Relaxed structures from a DFT study of the gas-phase ligand exchange Al(CH3)2Cl + SiCl4 → Al(CH3)Cl2 + SiCl3CH3

They can include metastable forms and fragments. Learned potentials proposed many of the starting structures.

The products' complex (1 Al, 2 C, 5 Cl, 6 H and 1 Si atoms, singlet), relaxed in ωB97X-D3(BJ):
15
pbc="F F F"
Al -0.268 1.362 0.769
C -0.969 -1.348 -1.858
H -1.81 -1.631 -1.208
H -1.019 -0.269 -2.061
H -1.04 -1.901 -2.807
C 0.519 2.062 2.386
H 0.242 1.457 3.265
H 0.166 3.09 2.57
H 1.618 2.096 2.319
Cl -2.296 0.769 0.729
Cl 0.772 -0.915 0.849
Si 0.617 -1.781 -1.06
Cl 2.245 -1.188 -2.092
Cl 0.462 1.965 -1.123
Cl 0.76 -3.767 -0.68
